Relaxed surfaces of TiMo2C2 (C2/c)

Miller indices refer to the conventional cell with roughly a = 5.3 Å, b = 9.0 Å, c = 5.3 Å, beta = 110.0°. A slab's termination, or an adsorbate's site, needn't be the most stable one. Unless it was free, the lattice is the bulk crystal's, which may come from another functional.

A (131) slab (16 C, 16 Mo and 8 Ti atoms), relaxed in r2SCAN:
40
Lattice="6.7199 0 0 2.7394 8.1966 0 0 0 21.1878" pbc="T T F"
C 2.255 0.362 7.26
C 5.057 1.705 7.278
C 3.68 4.495 7.281
C 6.463 5.839 7.289
Ti 5.626 3.794 7.419
Mo 0.317 0.948 7.587
Ti 3.046 2.419 7.552
Mo 1.753 5.238 7.599
Mo 4.485 6.461 7.574
Mo 6.93 7.95 7.552
Mo 5.034 1.737 9.481
C 5.731 3.766 9.471
C 8.387 5.144 9.531
Ti 6.369 5.808 9.499
C 7.109 7.851 9.527
Mo 2.353 0.355 9.576
C 7.026 1.035 9.557
Mo 7.704 3.075 9.608
Mo 3.732 4.445 9.554
Ti 2.408 7.192 9.557
Ti 7.051 1.004 11.631
Mo 5.727 3.752 11.633
Mo 1.755 5.122 11.58
C 2.433 7.162 11.631
Mo 7.106 7.842 11.612
C 2.35 0.346 11.661
Ti 3.09 2.389 11.689
C 1.072 3.052 11.656
C 3.728 4.43 11.717
Mo 4.425 6.46 11.707
Mo 2.53 0.247 13.636
Mo 4.974 1.735 13.614
Mo 7.706 2.958 13.589
Ti 6.413 5.778 13.636
Mo 2.422 7.249 13.601
Ti 3.833 4.402 13.768
C 2.996 2.357 13.899
C 5.779 3.701 13.907
C 4.402 6.492 13.909
C 7.205 7.834 13.928

A (131) slab with H added as an adsorbate (16 C, 1 H, 16 Mo and 8 Ti atoms), relaxed in r2SCAN with the first 20 atoms held:
41
Lattice="6.7199 0 0 2.7394 8.1966 0 0 0 21.1878" pbc="T T F"
C 2.255 0.362 6.01
C 5.057 1.705 6.028
C 3.68 4.495 6.031
C 6.463 5.839 6.039
Ti 5.626 3.794 6.169
Mo 0.317 0.948 6.337
Ti 3.046 2.419 6.302
Mo 1.753 5.238 6.349
Mo 4.485 6.461 6.324
Mo 6.93 7.95 6.302
Mo 5.034 1.737 8.231
C 5.731 3.766 8.221
Ti 6.369 5.808 8.249
Mo 2.353 0.355 8.326
C 7.026 1.035 8.307
Mo 3.732 4.445 8.304
C 8.387 5.144 8.281
Ti 2.408 7.192 8.307
C 7.109 7.851 8.277
Mo 7.704 3.075 8.358
Mo 1.755 5.122 10.332
C 2.352 0.342 10.411
Ti 7.052 0.999 10.377
Ti 3.092 2.389 10.43
C 1.074 3.049 10.407
Mo 5.723 3.742 10.381
Mo 4.431 6.452 10.446
C 2.434 7.16 10.385
Mo 7.104 7.839 10.361
C 3.729 4.426 10.466
Mo 0.983 2.94 12.342
Mo 2.526 0.245 12.387
Mo 4.982 1.729 12.371
Ti 6.417 5.764 12.375
Mo 2.43 7.265 12.356
Ti 3.831 4.408 12.513
H 6.991 1.039 12.55
C 3.003 2.36 12.643
C 5.774 3.704 12.656
C 4.412 6.482 12.654
C 7.196 7.82 12.675

A (131) slab with H added as an adsorbate (16 C, 1 H, 16 Mo and 8 Ti atoms), relaxed in r2SCAN with the first 20 atoms held:
41
Lattice="6.7199 0 0 2.7394 8.1966 0 0 0 21.1878" pbc="T T F"
C 2.255 0.362 6.01
C 5.057 1.705 6.028
C 3.68 4.495 6.031
C 6.463 5.839 6.039
Ti 5.626 3.794 6.169
Mo 0.317 0.948 6.337
Ti 3.046 2.419 6.302
Mo 1.753 5.238 6.349
Mo 4.485 6.461 6.324
Mo 6.93 7.95 6.302
Mo 5.034 1.737 8.231
C 5.731 3.766 8.221
Ti 6.369 5.808 8.249
Mo 2.353 0.355 8.326
C 7.026 1.035 8.307
Mo 3.732 4.445 8.304
C 8.387 5.144 8.281
Ti 2.408 7.192 8.307
C 7.109 7.851 8.277
Mo 7.704 3.075 8.358
Mo 1.75 5.129 10.341
C 2.347 0.343 10.412
Ti 7.047 0.998 10.379
Ti 3.096 2.383 10.428
C 1.074 3.045 10.403
Mo 5.728 3.744 10.378
Mo 4.432 6.459 10.442
C 2.432 7.158 10.386
Mo 7.106 7.847 10.359
C 3.734 4.427 10.462
Mo 1.001 2.979 12.335
Mo 2.522 0.243 12.386
Mo 4.982 1.734 12.355
Ti 6.407 5.782 12.383
Mo 2.415 7.205 12.366
Ti 3.846 4.403 12.506
H 1.785 5.262 12.458
C 3.005 2.355 12.641
C 5.79 3.698 12.658
C 4.413 6.489 12.658
C 7.2 7.844 12.678

A (131) slab with OH added as an adsorbate (16 C, 1 H, 16 Mo, 1 O and 8 Ti atoms), relaxed in r2SCAN with the first 20 atoms held:
42
Lattice="6.7199 0 0 2.7394 8.1966 0 0 0 21.1878" pbc="T T F"
C 2.255 0.362 6.01
C 5.057 1.705 6.028
C 3.68 4.495 6.031
C 6.463 5.839 6.039
Ti 5.626 3.794 6.169
Mo 0.317 0.948 6.337
Ti 3.046 2.419 6.302
Mo 1.753 5.238 6.349
Mo 4.485 6.461 6.324
Mo 6.93 7.95 6.302
Mo 5.034 1.737 8.231
C 5.731 3.766 8.221
Ti 6.369 5.808 8.249
Mo 2.353 0.355 8.326
C 7.026 1.035 8.307
Mo 3.732 4.445 8.304
C 8.387 5.144 8.281
Ti 2.408 7.192 8.307
C 7.109 7.851 8.277
Mo 7.704 3.075 8.358
Mo 1.775 5.124 10.336
C 2.345 0.347 10.413
Ti 7.051 1.007 10.362
Ti 3.085 2.382 10.43
C 1.069 3.033 10.415
Mo 5.723 3.737 10.387
C 2.428 7.168 10.399
Mo 7.113 7.868 10.373
C 3.739 4.432 10.469
Mo 4.411 6.476 10.466
Mo 5.009 1.74 12.346
Mo 7.768 3.145 12.347
Mo 2.521 0.24 12.393
Mo 9.062 7.075 12.378
Ti 3.802 4.421 12.525
Ti 6.444 5.769 12.486
C 3.027 2.351 12.609
C 5.755 3.704 12.672
C 4.433 6.502 12.673
C 7.185 7.858 12.687
O 8.412 5.117 13.552
H 8.388 5.134 14.519

A (131) slab with OH added as an adsorbate (16 C, 1 H, 16 Mo, 1 O and 8 Ti atoms), relaxed in r2SCAN with the first 20 atoms held:
42
Lattice="6.7199 0 0 2.7394 8.1966 0 0 0 21.1878" pbc="T T F"
C 2.255 0.362 6.01
C 5.057 1.705 6.028
C 3.68 4.495 6.031
C 6.463 5.839 6.039
Ti 5.626 3.794 6.169
Mo 0.317 0.948 6.337
Ti 3.046 2.419 6.302
Mo 1.753 5.238 6.349
Mo 4.485 6.461 6.324
Mo 6.93 7.95 6.302
Mo 5.034 1.737 8.231
C 5.731 3.766 8.221
Ti 6.369 5.808 8.249
Mo 2.353 0.355 8.326
C 7.026 1.035 8.307
Mo 3.732 4.445 8.304
C 8.387 5.144 8.281
Ti 2.408 7.192 8.307
C 7.109 7.851 8.277
Mo 7.704 3.075 8.358
Mo 1.777 5.11 10.336
C 2.347 0.331 10.406
Ti 7.05 1.004 10.39
Ti 3.088 2.383 10.431
C 1.063 3.062 10.405
Mo 5.72 3.745 10.373
C 2.411 7.16 10.374
Mo 7.106 7.835 10.354
C 3.739 4.438 10.456
Mo 4.375 6.478 10.478
Mo 7.695 2.955 12.334
Mo 2.509 0.247 12.386
Mo 4.951 1.74 12.351
Mo 9.12 7.265 12.359
Ti 3.823 4.407 12.51
C 2.983 2.361 12.643
C 5.752 3.678 12.615
C 7.178 7.864 12.64
C 4.371 6.503 12.689
Ti 6.425 5.776 12.867
O 6.87 5.617 14.633
H 7.158 6.312 15.229
